Relaxed structures from a DFT study of these cases:
- tricarbonyl(2,3-dimethylbutadiene)ruthenium adsorbed on a full inhibitor layer of acetic acid (bound by AcOH → C2H3O2* + ½ H2; 7.6 per nm²) on bare Ru(0001)
- the reaction [C2H3O2]* + Ru(dmbd)(CO)3 → [C2H3O2]Ru(dmbd)(CO)2* + CO (Ru(dmbd)(CO)3 = tricarbonyl(2,3-dimethylbutadiene)ruthenium) at a full inhibitor layer of acetic acid (bound by AcOH → C2H3O2* + ½ H2; 7.6 per nm²) on bare Ru(0001)
- the reaction Ru(dmbd)(CO)3 → C9H9O3Ru* + H* (by C-H scission; Ru(dmbd)(CO)3 = tricarbonyl(2,3-dimethylbutadiene)ruthenium) at a full inhibitor layer of acetic acid (bound by AcOH → C2H3O2* + ½ H2; 7.6 per nm²) on bare Ru(0001)
- the reaction Ru(dmbd)(CO)3 → Ru(dmbd)(CO)2* + CO* (Ru(dmbd)(CO)3 = tricarbonyl(2,3-dimethylbutadiene)ruthenium) at a full inhibitor layer of acetic acid (bound by AcOH → C2H3O2* + ½ H2; 7.6 per nm²) on bare Ru(0001)
- tricarbonyl(2,3-dimethylbutadiene)ruthenium adsorbed on a full inhibitor layer of acetic acid (bound by AcOH → C2H3O2* + ½ H2; 7.6 per nm²), less one molecule per cell, on bare Ru(0001)
- the reaction Ru(dmbd)(CO)3 → Ru(dmbd)(CO)2* + CO* (Ru(dmbd)(CO)3 = tricarbonyl(2,3-dimethylbutadiene)ruthenium) at a full inhibitor layer of acetic acid (bound by AcOH → C2H3O2* + ½ H2; 7.6 per nm²), less one molecule per cell, on bare Ru(0001)
- the reaction Ru(dmbd)(CO)3 → C9H9O3Ru* + H* (by C-H scission; Ru(dmbd)(CO)3 = tricarbonyl(2,3-dimethylbutadiene)ruthenium) at a full inhibitor layer of acetic acid (bound by AcOH → C2H3O2* + ½ H2; 7.6 per nm²), less one molecule per cell, on bare Ru(0001)
- the reaction [C2H3O2]* + Ru(dmbd)(CO)3 → [C2H3O2]Ru(dmbd)(CO)2* + CO (Ru(dmbd)(CO)3 = tricarbonyl(2,3-dimethylbutadiene)ruthenium) at a full inhibitor layer of acetic acid (bound by AcOH → C2H3O2* + ½ H2; 7.6 per nm²), less one molecule per cell, on bare Ru(0001)

They can include metastable forms and reference structures, such as a clean host or a free molecule. Learned potentials proposed many of the starting structures, and made any amorphous part.

A slab (C31H43O25Ru101), relaxed in r2SCAN+rVV10 with the first 50 atoms held:
200
Lattice="13.485 0 0 -6.7425 11.6784 0 0 0 30" pbc="T T F"
Ru 0 1.557 6
Ru 2.697 1.557 6
Ru 5.394 1.557 6
Ru 8.091 1.557 6
Ru 10.788 1.557 6
Ru -1.349 3.893 6
Ru 1.348 3.893 6
Ru 4.045 3.893 6
Ru 6.742 3.893 6
Ru 9.439 3.893 6
Ru -2.697 6.229 6
Ru 0 6.229 6
Ru 2.697 6.229 6
Ru 5.394 6.229 6
Ru 8.091 6.229 6
Ru -4.046 8.564 6
Ru -1.349 8.564 6
Ru 1.348 8.564 6
Ru 4.045 8.564 6
Ru 6.742 8.564 6
Ru -5.394 10.9 6
Ru -2.697 10.9 6
Ru 0 10.9 6
Ru 2.697 10.9 6
Ru 5.394 10.9 6
Ru 1.348 0.779 8.126
Ru 4.045 0.779 8.126
Ru 6.742 0.779 8.126
Ru 9.439 0.779 8.126
Ru 12.136 0.779 8.126
Ru 0 3.114 8.126
Ru 2.697 3.114 8.126
Ru 5.394 3.114 8.126
Ru 8.091 3.114 8.126
Ru 10.788 3.114 8.126
Ru -1.349 5.45 8.126
Ru 1.348 5.45 8.126
Ru 4.045 5.45 8.126
Ru 6.742 5.45 8.126
Ru 9.439 5.45 8.126
Ru -2.697 7.786 8.126
Ru 0 7.786 8.126
Ru 2.697 7.786 8.126
Ru 5.394 7.786 8.126
Ru 8.091 7.786 8.126
Ru -4.046 10.121 8.126
Ru -1.349 10.121 8.126
Ru 1.348 10.121 8.126
Ru 4.045 10.121 8.126
Ru 6.742 10.121 8.126
Ru 0.004 1.563 10.246
Ru 2.689 6.226 10.248
Ru 5.389 6.226 10.248
Ru 4.048 8.565 10.243
Ru 6.747 8.562 10.245
Ru -5.394 10.898 10.245
Ru 5.397 10.906 10.241
Ru 2.703 1.554 10.256
Ru 5.4 1.553 10.261
Ru 8.09 1.553 10.259
Ru 10.79 1.561 10.261
Ru -1.35 3.893 10.258
Ru 1.352 3.898 10.255
Ru 4.052 3.889 10.251
Ru 6.746 3.896 10.26
Ru 9.439 3.89 10.268
Ru -2.705 6.228 10.252
Ru -0.003 6.23 10.254
Ru 8.087 6.228 10.257
Ru -4.046 8.557 10.251
Ru -1.352 8.566 10.259
Ru 1.352 8.567 10.253
Ru -2.7 10.894 10.261
Ru -0.004 10.897 10.262
Ru 2.699 10.903 10.259
Ru 5.428 7.801 12.245
Ru 1.35 0.743 12.281
Ru 6.774 0.746 12.306
Ru 4.066 0.784 12.304
Ru 9.486 0.789 12.312
Ru 12.142 0.776 12.284
Ru 0.036 3.112 12.293
Ru 2.679 3.121 12.29
Ru 5.393 3.082 12.3
Ru 8.095 3.12 12.297
Ru 10.819 3.141 12.312
Ru -1.372 5.446 12.284
Ru 4.045 5.449 12.278
Ru 1.337 5.483 12.301
Ru 6.688 5.487 12.317
Ru 9.392 5.45 12.314
Ru -2.707 7.791 12.299
Ru 0.024 7.775 12.289
Ru 2.74 7.806 12.288
Ru 8.065 7.796 12.276
Ru -4.099 10.118 12.301
Ru -1.378 10.093 12.309
Ru 1.343 10.132 12.298
Ru 4.076 10.093 12.288
Ru 6.73 10.089 12.252
O 1.333 0.519 14.342
O 12.026 0.736 14.337
O 8.134 3.288 14.339
O -1.455 5.336 14.337
O 4.133 5.467 14.328
O 0.172 7.647 14.342
O 6.94 0.547 14.365
O 9.781 0.817 14.385
O 4.185 0.923 14.378
O 5.313 2.868 14.362
O 0.253 3.087 14.356
O 2.493 3.128 14.356
O 11.011 3.341 14.406
O 9.121 5.312 14.393
O 6.368 5.606 14.418
O 1.297 5.708 14.375
O -2.664 7.941 14.357
O 3.013 7.946 14.372
O 4.202 9.844 14.368
O -1.534 9.886 14.37
O -4.381 10.208 14.389
O 1.297 10.27 14.371
C 10.917 0.792 14.935
C 4.782 1.88 14.942
C 1.374 3.072 14.932
C -1.93 4.343 14.947
C 8.565 4.312 14.932
C 5.224 5.515 14.949
C 0.785 6.716 14.93
C -2.105 8.912 14.937
C 3.664 8.858 14.945
C -4.937 11.196 14.943
C 0.758 11.255 14.944
O 7.935 7.745 15.962
C 10.975 0.803 16.435
C 4.886 1.858 16.441
C 1.38 3.004 16.431
C 8.419 4.284 16.426
C -1.84 4.412 16.446
C 5.137 5.485 16.449
C 0.895 6.844 16.423
C 3.879 8.755 16.43
C -2.107 8.92 16.437
C -5.089 11.183 16.436
C 0.76 11.28 16.444
H 4.935 8.924 16.648
H 5.926 2.025 16.719
H 7.405 3.975 16.666
H -0.797 4.552 16.721
H 1.131 7.879 16.669
H -6.095 11.514 16.699
H 7.865 0.57 16.789
H 4.544 0.906 16.842
H 11.882 1.309 16.76
H 2.215 2.399 16.772
H 0.444 2.59 16.799
H 9.097 3.532 16.831
H 1.51 4.014 16.825
H 5.506 4.523 16.803
H -2.399 5.286 16.786
H 4.1 5.596 16.76
H 1.665 6.181 16.813
H 3.567 7.787 16.806
H -2.686 8.086 16.829
H -1.077 8.853 16.789
H -2.519 9.866 16.79
H -4.897 10.192 16.832
H 1.379 10.481 16.845
H -0.264 11.154 16.797
H 4.274 11.452 16.793
H 2.366 0.204 16.875
H 10.093 1.285 16.853
H 4.288 2.67 16.855
H 11.261 3.514 16.919
H 8.637 5.255 16.861
H 5.759 6.263 16.888
H -0.066 6.6 16.878
H 3.313 9.537 16.939
C 7.988 7.782 17.1
H 7.236 5.253 18.93
H 9.21 5.398 18.943
Ru 8.02 7.883 19.034
C 6.559 9.095 19.191
C -4.183 9.279 19.249
O 5.669 9.813 19.295
H 5.73 6.145 19.419
H -2.923 6.522 19.41
O -3.395 10.091 19.434
C 6.812 6.092 19.469
C 9.501 6.299 19.468
C 7.416 6.551 20.69
C 8.837 6.664 20.69
H 5.574 7.232 21.539
H -2.906 7.566 21.544
C 6.571 6.938 21.867
C -3.873 7.181 21.865
H 6.997 7.753 22.449
H -4.394 7.97 22.405
H 6.454 6.076 22.532
H 9.802 6.363 22.567

A slab (C31H43O25Ru101), relaxed in r2SCAN+rVV10 with the first 50 atoms held:
200
Lattice="13.485 0 0 -6.7425 11.6784 0 0 0 30" pbc="T T F"
Ru 0 1.557 6
Ru 2.697 1.557 6
Ru 5.394 1.557 6
Ru 8.091 1.557 6
Ru 10.788 1.557 6
Ru -1.349 3.893 6
Ru 1.348 3.893 6
Ru 4.045 3.893 6
Ru 6.742 3.893 6
Ru 9.439 3.893 6
Ru -2.697 6.229 6
Ru 0 6.229 6
Ru 2.697 6.229 6
Ru 5.394 6.229 6
Ru 8.091 6.229 6
Ru -4.046 8.564 6
Ru -1.349 8.564 6
Ru 1.348 8.564 6
Ru 4.045 8.564 6
Ru 6.742 8.564 6
Ru -5.394 10.9 6
Ru -2.697 10.9 6
Ru 0 10.9 6
Ru 2.697 10.9 6
Ru 5.394 10.9 6
Ru 1.348 0.779 8.126
Ru 4.045 0.779 8.126
Ru 6.742 0.779 8.126
Ru 9.439 0.779 8.126
Ru 12.136 0.779 8.126
Ru 0 3.114 8.126
Ru 2.697 3.114 8.126
Ru 5.394 3.114 8.126
Ru 8.091 3.114 8.126
Ru 10.788 3.114 8.126
Ru -1.349 5.45 8.126
Ru 1.348 5.45 8.126
Ru 4.045 5.45 8.126
Ru 6.742 5.45 8.126
Ru 9.439 5.45 8.126
Ru -2.697 7.786 8.126
Ru 0 7.786 8.126
Ru 2.697 7.786 8.126
Ru 5.394 7.786 8.126
Ru 8.091 7.786 8.126
Ru -4.046 10.121 8.126
Ru -1.349 10.121 8.126
Ru 1.348 10.121 8.126
Ru 4.045 10.121 8.126
Ru 6.742 10.121 8.126
Ru 2.688 6.225 10.249
Ru -4.05 8.557 10.246
Ru 4.05 8.568 10.246
Ru 6.742 8.559 10.244
Ru -2.695 10.9 10.246
Ru 0.009 1.559 10.257
Ru 2.702 1.556 10.254
Ru 5.398 1.552 10.259
Ru 8.089 1.555 10.258
Ru 10.79 1.563 10.262
Ru -1.348 3.89 10.26
Ru 1.349 3.899 10.258
Ru 4.051 3.891 10.252
Ru 6.747 3.895 10.26
Ru 9.44 3.891 10.27
Ru -2.705 6.228 10.254
Ru -0.003 6.232 10.255
Ru 5.388 6.225 10.251
Ru 8.09 6.226 10.255
Ru -1.35 8.564 10.257
Ru 1.35 8.567 10.254
Ru -5.398 10.898 10.251
Ru -0.003 10.897 10.263
Ru 2.7 10.904 10.26
Ru 5.401 10.903 10.252
Ru 5.417 7.791 12.247
Ru -4.056 10.107 12.246
Ru 1.361 0.732 12.294
Ru 6.77 0.748 12.305
Ru 4.057 0.78 12.301
Ru 9.479 0.794 12.307
Ru 12.131 0.785 12.29
Ru 0.035 3.109 12.302
Ru 2.677 3.122 12.288
Ru 5.392 3.083 12.3
Ru 8.093 3.123 12.298
Ru 10.818 3.142 12.315
Ru -1.372 5.445 12.282
Ru 1.334 5.486 12.305
Ru 4.043 5.45 12.281
Ru 6.69 5.485 12.311
Ru 9.392 5.454 12.315
Ru -2.716 7.795 12.299
Ru 0.018 7.779 12.291
Ru 2.737 7.806 12.288
Ru 8.084 7.792 12.27
Ru -1.384 10.098 12.305
Ru 1.342 10.134 12.299
Ru 4.065 10.099 12.287
Ru 6.767 10.104 12.297
O 11.987 0.775 14.348
O 2.497 3.133 14.345
O 8.125 3.301 14.341
O -1.46 5.347 14.334
O 4.137 5.47 14.334
O 0.141 7.652 14.345
O 1.361 0.43 14.368
O 6.922 0.554 14.362
O 9.744 0.837 14.381
O 4.17 0.924 14.364
O 5.301 2.869 14.363
O 0.259 3.068 14.379
O 11.006 3.354 14.413
O 9.118 5.322 14.393
O 1.28 5.719 14.38
O 6.37 5.652 14.411
O 3.001 7.944 14.372
O -2.734 7.981 14.374
O -1.603 9.924 14.379
O 4.126 9.88 14.357
O 6.979 10.164 14.378
O 1.265 10.269 14.375
C 10.874 0.824 14.939
C 4.75 1.887 14.935
C 1.388 3.068 14.938
C 8.557 4.325 14.933
C -1.938 4.359 14.949
C 5.229 5.549 14.95
C 0.75 6.717 14.935
C 3.619 8.883 14.939
C -5.961 11.148 14.949
C 0.724 11.257 14.944
C -2.161 8.946 14.951
O 8.029 7.824 15.967
C 10.916 0.85 16.44
C 4.801 1.877 16.437
C 1.444 2.98 16.436
C 8.404 4.306 16.426
C -1.854 4.446 16.447
C 0.83 6.838 16.43
C 3.832 8.802 16.426
C -5.952 11.166 16.45
C 0.704 11.281 16.445
C 5.151 5.536 16.451
C -2.167 8.96 16.453
H 4.889 8.974 16.635
H 2.055 2.122 16.711
H 7.387 4.004 16.664
H -0.814 4.606 16.724
H 1.17 7.842 16.68
H 0.414 0.446 16.801
H 7.864 0.547 16.793
H 4.39 0.95 16.833
H 10.008 1.295 16.842
H 11.793 1.404 16.769
H 5.838 1.994 16.754
H 4.228 2.722 16.818
H 9.076 3.553 16.84
H 1.927 3.878 16.827
H 5.46 4.553 16.806
H -2.424 5.319 16.772
H 4.125 5.71 16.767
H 1.507 6.096 16.849
H 3.523 7.838 16.817
H -2.671 8.081 16.848
H -1.136 8.992 16.807
H -2.664 9.867 16.806
H 6.925 10.359 16.849
H -4.923 11.064 16.803
H -0.332 11.227 16.78
H 4.263 11.506 16.809
H 0.45 2.875 16.863
H 11.254 3.552 16.932
H 8.624 5.28 16.854
H 5.822 6.276 16.885
H -0.168 6.71 16.852
H 3.266 9.591 16.922
H 1.264 10.445 16.858
C 8.022 7.855 17.106
H 9.559 5.635 18.836
H 7.624 5.204 18.912
Ru 8.034 7.922 19.041
C -4.396 9.499 19.22
H -2.732 6.935 19.273
C 6.4 8.872 19.287
C -3.746 6.56 19.37
O -3.736 10.428 19.354
H 6.031 5.869 19.481
C 7.111 5.967 19.485
O 5.401 9.413 19.456
C 9.088 6.803 20.629
C 7.699 6.487 20.69
H -2.795 7.981 21.418
H 5.817 6.86 21.636
C -3.645 7.402 21.779
C 6.863 6.724 21.912
H -3.249 6.602 22.412
H -4.262 8.048 22.403
H 7.182 7.591 22.488
H 6.916 5.849 22.567

A slab (C22H33O22Ru100), relaxed in r2SCAN+rVV10 with the first 50 atoms held:
177
Lattice="13.485 0 0 -6.7425 11.6784 0 0 0 25" pbc="T T F"
Ru 0 1.557 6
Ru 2.697 1.557 6
Ru 5.394 1.557 6
Ru 8.091 1.557 6
Ru 10.788 1.557 6
Ru -1.349 3.893 6
Ru 1.348 3.893 6
Ru 4.045 3.893 6
Ru 6.742 3.893 6
Ru 9.439 3.893 6
Ru -2.697 6.229 6
Ru 0 6.229 6
Ru 2.697 6.229 6
Ru 5.394 6.229 6
Ru 8.091 6.229 6
Ru -4.046 8.564 6
Ru -1.349 8.564 6
Ru 1.348 8.564 6
Ru 4.045 8.564 6
Ru 6.742 8.564 6
Ru -5.394 10.9 6
Ru -2.697 10.9 6
Ru 0 10.9 6
Ru 2.697 10.9 6
Ru 5.394 10.9 6
Ru 1.348 0.779 8.126
Ru 4.045 0.779 8.126
Ru 6.742 0.779 8.126
Ru 9.439 0.779 8.126
Ru 12.136 0.779 8.126
Ru 0 3.114 8.126
Ru 2.697 3.114 8.126
Ru 5.394 3.114 8.126
Ru 8.091 3.114 8.126
Ru 10.788 3.114 8.126
Ru -1.349 5.45 8.126
Ru 1.348 5.45 8.126
Ru 4.045 5.45 8.126
Ru 6.742 5.45 8.126
Ru 9.439 5.45 8.126
Ru -2.697 7.786 8.126
Ru 0 7.786 8.126
Ru 2.697 7.786 8.126
Ru 5.394 7.786 8.126
Ru 8.091 7.786 8.126
Ru -4.046 10.121 8.126
Ru -1.349 10.121 8.126
Ru 1.348 10.121 8.126
Ru 4.045 10.121 8.126
Ru 6.742 10.121 8.126
Ru 2.688 6.225 10.249
Ru 5.387 6.224 10.25
Ru -4.049 8.557 10.242
Ru 4.049 8.568 10.245
Ru 6.742 8.56 10.242
Ru -2.694 10.901 10.246
Ru 0.009 1.558 10.258
Ru 2.702 1.556 10.257
Ru 5.398 1.552 10.261
Ru 8.089 1.556 10.259
Ru 10.791 1.563 10.262
Ru -1.349 3.89 10.259
Ru 1.35 3.898 10.258
Ru 4.051 3.891 10.253
Ru 6.748 3.894 10.26
Ru 9.44 3.89 10.27
Ru -2.703 6.228 10.252
Ru -0.003 6.232 10.256
Ru 8.091 6.226 10.253
Ru -1.349 8.565 10.257
Ru 1.35 8.567 10.254
Ru -5.399 10.9 10.25
Ru -0.002 10.898 10.263
Ru 2.7 10.903 10.259
Ru 5.4 10.903 10.252
Ru 5.415 7.79 12.245
Ru -4.055 10.108 12.241
Ru 1.359 0.728 12.299
Ru 6.77 0.75 12.307
Ru 4.058 0.781 12.305
Ru 9.479 0.793 12.306
Ru 12.133 0.782 12.293
Ru 0.035 3.108 12.299
Ru 2.676 3.122 12.292
Ru 5.393 3.084 12.298
Ru 8.094 3.126 12.305
Ru 10.818 3.142 12.314
Ru -1.372 5.444 12.282
Ru 4.044 5.45 12.283
Ru 1.333 5.485 12.305
Ru 6.691 5.486 12.306
Ru 9.394 5.454 12.312
Ru -2.717 7.796 12.295
Ru 0.016 7.779 12.292
Ru 2.737 7.806 12.288
Ru 8.083 7.791 12.263
Ru -1.383 10.098 12.306
Ru 1.342 10.134 12.299
Ru 4.065 10.098 12.287
Ru 6.766 10.1 12.292
O -1.461 5.343 14.334
O 4.146 5.472 14.339
O 0.132 7.648 14.346
O 1.378 0.391 14.379
O 6.92 0.553 14.365
O 9.743 0.833 14.373
O 11.988 0.762 14.356
O 4.177 0.936 14.374
O 5.305 2.883 14.357
O 0.252 3.049 14.369
O 2.489 3.123 14.354
O 8.128 3.326 14.353
O 11.005 3.35 14.41
O 9.122 5.346 14.388
O 1.275 5.716 14.379
O 6.377 5.687 14.401
O 2.993 7.947 14.373
O -2.774 7.998 14.369
O -1.617 9.926 14.383
O 4.134 9.874 14.358
O 7.038 10.1 14.37
O 1.259 10.266 14.374
C 10.87 0.821 14.938
C 4.753 1.906 14.936
C 1.377 3.033 14.937
C -1.925 4.346 14.947
C 8.551 4.358 14.938
C 5.239 5.573 14.948
C 0.745 6.714 14.934
C 3.607 8.888 14.942
C 0.707 11.246 14.945
C -2.213 8.968 14.951
C -5.874 11.066 14.951
C 10.888 0.861 16.439
C 4.802 1.921 16.438
C 1.41 2.887 16.431
C -1.796 4.405 16.442
C 8.391 4.373 16.431
C 5.179 5.583 16.449
C 0.827 6.831 16.429
C 3.773 8.83 16.435
C -5.775 10.998 16.449
C 0.656 11.248 16.445
C -2.279 9.003 16.452
H 2.087 2.075 16.686
H 7.459 3.877 16.69
H -0.747 4.556 16.688
H 1.133 7.846 16.682
H 4.801 9.092 16.691
H 7.893 0.466 16.82
H 11.814 1.313 16.786
H 10.028 1.417 16.809
H 5.84 2.024 16.753
H 0.419 2.677 16.823
H 4.246 2.785 16.801
H 5.584 4.644 16.822
H -2.355 5.267 16.809
H 8.414 5.39 16.816
H 4.146 5.676 16.777
H 1.532 6.112 16.84
H 5.788 6.393 16.849
H 3.522 7.846 16.818
H -2.919 8.207 16.826
H -1.269 8.884 16.848
H -2.651 9.976 16.778
H 7.598 9.971 16.79
H -0.388 11.28 16.757
H -4.824 11.413 16.781
H 4.094 11.518 16.819
H 4.375 1.009 16.851
H 11.33 3.497 16.917
H 1.8 3.805 16.876
H 9.203 3.799 16.878
H -0.162 6.665 16.856
H 3.114 9.569 16.895
H 1.128 10.358 16.853
H -6.578 11.603 16.875

A slab (C31H43O25Ru101), relaxed in r2SCAN+rVV10 with the first 50 atoms held:
200
Lattice="13.485 0 0 -6.7425 11.6784 0 0 0 30" pbc="T T F"
Ru 0 1.557 6
Ru 2.697 1.557 6
Ru 5.394 1.557 6
Ru 8.091 1.557 6
Ru 10.788 1.557 6
Ru -1.349 3.893 6
Ru 1.348 3.893 6
Ru 4.045 3.893 6
Ru 6.742 3.893 6
Ru 9.439 3.893 6
Ru -2.697 6.229 6
Ru 0 6.229 6
Ru 2.697 6.229 6
Ru 5.394 6.229 6
Ru 8.091 6.229 6
Ru -4.046 8.564 6
Ru -1.349 8.564 6
Ru 1.348 8.564 6
Ru 4.045 8.564 6
Ru 6.742 8.564 6
Ru -5.394 10.9 6
Ru -2.697 10.9 6
Ru 0 10.9 6
Ru 2.697 10.9 6
Ru 5.394 10.9 6
Ru 1.348 0.779 8.126
Ru 4.045 0.779 8.126
Ru 6.742 0.779 8.126
Ru 9.439 0.779 8.126
Ru 12.136 0.779 8.126
Ru 0 3.114 8.126
Ru 2.697 3.114 8.126
Ru 5.394 3.114 8.126
Ru 8.091 3.114 8.126
Ru 10.788 3.114 8.126
Ru -1.349 5.45 8.126
Ru 1.348 5.45 8.126
Ru 4.045 5.45 8.126
Ru 6.742 5.45 8.126
Ru 9.439 5.45 8.126
Ru -2.697 7.786 8.126
Ru 0 7.786 8.126
Ru 2.697 7.786 8.126
Ru 5.394 7.786 8.126
Ru 8.091 7.786 8.126
Ru -4.046 10.121 8.126
Ru -1.349 10.121 8.126
Ru 1.348 10.121 8.126
Ru 4.045 10.121 8.126
Ru 6.742 10.121 8.126
Ru 0.004 1.561 10.247
Ru 2.703 1.553 10.234
Ru 5.395 1.552 10.246
Ru 8.089 1.554 10.235
Ru 10.791 1.569 10.25
Ru 1.348 3.896 10.249
Ru 4.053 3.891 10.239
Ru 2.693 6.227 10.238
Ru 5.405 6.222 10.224
Ru 1.349 8.562 10.246
Ru 4.033 8.572 10.211
Ru 6.76 8.562 10.246
Ru -2.702 10.892 10.245
Ru 0.003 10.893 10.242
Ru 2.7 10.902 10.248
Ru -1.345 3.896 10.259
Ru 6.742 3.897 10.257
Ru 9.44 3.904 10.263
Ru -2.722 6.232 10.282
Ru -0.005 6.223 10.254
Ru 8.084 6.246 10.292
Ru -4.052 8.53 10.273
Ru -1.355 8.549 10.256
Ru -5.393 10.877 10.256
Ru 5.403 10.9 10.26
Ru 5.419 7.803 12.229
Ru 6.769 0.742 12.275
Ru 1.364 0.751 12.26
Ru 4.052 0.768 12.276
Ru 9.473 0.793 12.276
Ru 12.112 0.803 12.285
Ru 0.045 3.11 12.304
Ru 2.689 3.119 12.259
Ru 5.384 3.063 12.295
Ru 8.089 3.102 12.259
Ru 10.809 3.15 12.292
Ru -1.367 5.439 12.305
Ru 6.679 5.426 12.343
Ru 1.349 5.479 12.292
Ru 4.052 5.453 12.264
Ru 0.046 7.77 12.281
Ru 2.758 7.804 12.278
Ru -4.045 10.101 12.285
Ru -1.352 10.1 12.262
Ru 1.35 10.133 12.287
Ru 4.054 10.097 12.288
Ru 6.746 10.177 12.344
Ru 9.382 5.432 12.363
Ru -2.641 7.776 12.352
Ru 8.077 7.799 12.75
C 6.341 7.844 13.903
O 1.352 0.64 14.298
O 6.924 0.567 14.316
O 4.135 0.84 14.327
O 9.671 0.833 14.333
O 11.902 0.864 14.346
O 8.112 3.086 14.277
O 2.562 3.162 14.293
O 4.132 5.426 14.298
O 0.295 7.668 14.319
O 3.022 7.935 14.346
O -1.395 10.008 14.284
O 5.276 2.773 14.356
O 0.328 3.118 14.39
O 10.997 3.312 14.35
O -1.429 5.28 14.383
O 1.329 5.688 14.362
O -2.257 7.955 14.431
C -4.659 8.712 14.36
O -4.132 9.813 14.41
O 4.053 9.917 14.361
O 1.295 10.299 14.361
O 6.773 10.522 14.436
O 9.043 5.114 14.479
O 6.358 5.244 14.454
C 10.784 0.817 14.923
C 4.728 1.782 14.917
C 1.471 3.168 14.921
C -1.858 4.238 14.942
C 0.841 6.707 14.922
C 3.58 8.898 14.935
C -1.83 9.022 14.944
C 0.768 11.303 14.914
C -6.139 11.525 14.936
C 8.564 4.038 14.955
C 5.193 5.258 14.95
O 6.163 7.866 15.109
Ru 8.179 7.365 15.711
C 0.434 0.202 16.384
C 10.757 0.695 16.418
H 0.081 1.229 16.408
C 4.802 1.714 16.414
C 1.624 3.247 16.413
C 8.534 3.782 16.432
C -1.612 4.024 16.402
C 5.003 5.129 16.427
C 0.877 6.812 16.416
C -3.711 6.852 16.373
C 3.721 8.809 16.429
C -1.828 9.238 16.43
C 0.815 11.404 16.409
H -1.198 3.026 16.502
H -4.555 9.827 16.507
H 9.106 2.872 16.608
H 2.221 4.13 16.63
H 4.107 4.545 16.606
H -1.894 10.308 16.605
H 7.781 0.753 16.688
H 5.845 1.786 16.718
H 7.504 3.579 16.723
H 1.155 7.829 16.689
H 4.711 9.156 16.719
H 7.217 9.466 16.722
H 4.198 11.329 16.665
H 4.365 0.784 16.775
H 9.788 0.976 16.81
H 2.171 2.372 16.754
H -0.927 4.764 16.796
H 4.843 6.126 16.836
H -0.129 6.628 16.799
H 3.575 7.783 16.754
H 1.555 10.728 16.827
H -0.16 11.153 16.817
H 1.4 0.161 16.887
H 11.532 1.289 16.885
H 4.275 2.556 16.854
H 0.683 3.315 16.941
H 5.859 4.685 16.921
H 1.576 6.104 16.851
H -2.651 8.747 16.928
H -0.897 8.859 16.852
C 8.228 9.095 16.899
H 2.97 9.434 16.913
H 6.472 11.234 16.891
H 10.949 4.07 16.968
H 8.939 4.595 17.019
O -2.789 6.467 16.96
H 6.386 7.032 17.607
C 7.462 6.825 17.656
H 7.583 5.749 17.808
C -5.026 8.84 18.355
C 8.059 7.633 18.761
H -3.544 10.333 18.775
C -4.487 9.957 19.188
H -5.178 10.808 19.202
C 8.062 7.079 20.145
H 8.638 6.148 20.188
H -4.307 9.661 20.222
H 7.044 6.824 20.463
H 8.48 7.769 20.879
